Relaxed structures: Fm-3m CdF2(111) on P63/mmc WSe2(0001)

3 cells of CdF2(111) on 4 of WSe2(0001), with [11-2] along [11-20]; the film is strained by +0.2% and +0.2% in the plane and +0.0% along its normal. The learned potential PET-MAD placed the film on the substrate, for up to three pairs of terminations. DFT then relaxed up to 6 Å on each side of the interface, with the rest of the substrate held and the rest of the film rigid, and the same atoms of each slab alone.

The interface (18 Cd, 36 F, 32 Se and 16 W atoms), relaxed in r2SCAN+rVV10:
102
Lattice="6.5986 0 0 -3.2993 5.7146 0 0 0 57.6" pbc="T T F"
Se 1.656 0.946 7.273
Se 4.955 0.946 7.273
Se 0.006 3.803 7.273
Se 3.306 3.803 7.273
W 0.004 1.898 8.937
W 3.303 1.898 8.937
W -1.646 4.755 8.937
W 1.653 4.755 8.937
Se 1.653 0.945 10.597
Se 4.953 0.945 10.597
Se 0.004 3.803 10.597
Se 3.303 3.803 10.597
Se 0 1.905 13.913
Se 3.299 1.905 13.913
Se -1.65 4.762 13.913
Se 1.65 4.762 13.913
W 1.65 0.952 15.579
W 4.949 0.952 15.579
W 0 3.81 15.579
W 3.299 3.81 15.579
Se 0 1.905 17.246
Se 3.299 1.905 17.246
Se -1.65 4.762 17.246
Se 1.65 4.762 17.246
Se 1.65 0.952 20.455
Se 4.949 0.952 20.455
Se 0 3.81 20.455
Se 3.299 3.81 20.455
W 0 1.905 22.121
W 3.299 1.905 22.121
W -1.65 4.762 22.121
W 1.65 4.762 22.121
Se 1.65 0.952 23.787
Se 4.949 0.952 23.787
Se 0 3.81 23.787
Se 3.299 3.81 23.787
Se 0.01 1.905 27.078
Se 3.307 1.907 27.08
Se -1.643 4.76 27.08
Se 1.659 4.764 27.08
W 1.662 0.949 28.745
W 4.954 0.953 28.746
W 0.008 3.814 28.746
W 3.305 3.81 28.751
Se 0.012 1.905 30.392
Se 3.305 1.907 30.417
Se -1.644 4.757 30.417
Se 1.658 4.767 30.417
F 3.151 0.007 33.151
F 3.154 3.812 33.17
F -0.159 1.906 33.29
Cd 2.06 1.909 33.962
Cd -1.256 3.823 33.961
Cd 2.04 5.707 33.961
F 4.23 1.907 34.738
F 0.956 3.825 34.734
F -2.341 5.708 34.728
F 5.351 0.007 36.28
F 2.04 1.911 36.279
F -1.246 3.807 36.28
Cd 0.949 0.003 37.05
Cd 4.247 1.908 37.052
Cd 0.949 3.813 37.051
F 3.149 0.002 37.82
F -0.153 1.908 37.825
F 3.149 3.814 37.821
F 0.949 0.003 39.366
F 4.249 1.908 39.366
F 0.949 3.813 39.366
Cd 3.149 0.003 40.142
Cd -0.151 1.908 40.142
Cd 3.149 3.813 40.142
F 5.348 0.003 40.918
F 2.049 1.908 40.918
F -1.25 3.813 40.918
F 3.149 0.003 42.47
F -0.151 1.908 42.47
F 3.149 3.813 42.47
Cd 5.348 0.003 43.246
Cd 2.049 1.908 43.246
Cd -1.25 3.813 43.246
F 0.949 0.003 44.022
F 4.249 1.908 44.022
F 0.949 3.813 44.022
F 5.349 0.003 45.559
F 2.05 1.908 45.559
F -1.25 3.813 45.559
Cd 0.95 0.004 46.339
Cd 4.25 1.909 46.339
Cd 0.95 3.813 46.339
F 3.151 0.004 47.098
F -0.149 1.908 47.098
F 3.151 3.813 47.098
F 0.951 0.006 48.642
F 4.25 1.911 48.642
F 0.951 3.815 48.642
Cd 3.151 0.005 49.434
Cd -0.148 1.91 49.434
Cd 3.151 3.815 49.434
F 5.349 0.006 50.208
F 2.05 1.91 50.208
F -1.25 3.815 50.208

The strained slab of Fm-3m CdF2(111) alone (18 Cd and 36 F atoms), relaxed in r2SCAN+rVV10:
54
Lattice="6.5986 0 0 -3.2993 5.7146 0 0 0 30.24" pbc="T T F"
F 3.152 0.007 6.619
F -0.148 1.912 6.618
F 3.151 3.816 6.618
Cd 5.351 0.007 7.392
Cd 2.052 1.912 7.393
Cd -1.248 3.816 7.392
F 0.952 0.006 8.161
F 4.251 1.911 8.161
F 0.952 3.817 8.161
F 5.35 0.006 9.708
F 2.051 1.911 9.71
F -1.249 3.817 9.708
Cd 0.951 0.006 10.479
Cd 4.251 1.911 10.479
Cd 0.951 3.816 10.479
F 3.15 0.006 11.248
F -0.148 1.911 11.248
F 3.15 3.815 11.249
F 0.951 0.006 12.79
F 4.25 1.911 12.79
F 0.951 3.816 12.79
Cd 3.15 0.006 13.566
Cd -0.149 1.911 13.566
Cd 3.15 3.816 13.566
F 5.35 0.006 14.342
F 2.05 1.911 14.342
F -1.249 3.816 14.342
F 3.15 0.006 15.894
F -0.149 1.911 15.894
F 3.15 3.816 15.894
Cd 5.35 0.006 16.67
Cd 2.05 1.911 16.67
Cd -1.249 3.816 16.67
F 0.951 0.006 17.446
F 4.25 1.911 17.446
F 0.951 3.816 17.446
F 5.35 0.006 18.983
F 2.051 1.911 18.983
F -1.248 3.816 18.983
Cd 0.952 0.007 19.763
Cd 4.251 1.911 19.763
Cd 0.952 3.816 19.763
F 3.152 0.006 20.523
F -0.147 1.911 20.523
F 3.152 3.816 20.523
F 0.952 0.009 22.067
F 4.252 1.913 22.067
F 0.952 3.818 22.067
Cd 3.153 0.008 22.859
Cd -0.147 1.913 22.859
Cd 3.153 3.818 22.859
F 5.35 0.009 23.633
F 2.051 1.913 23.633
F -1.248 3.818 23.633
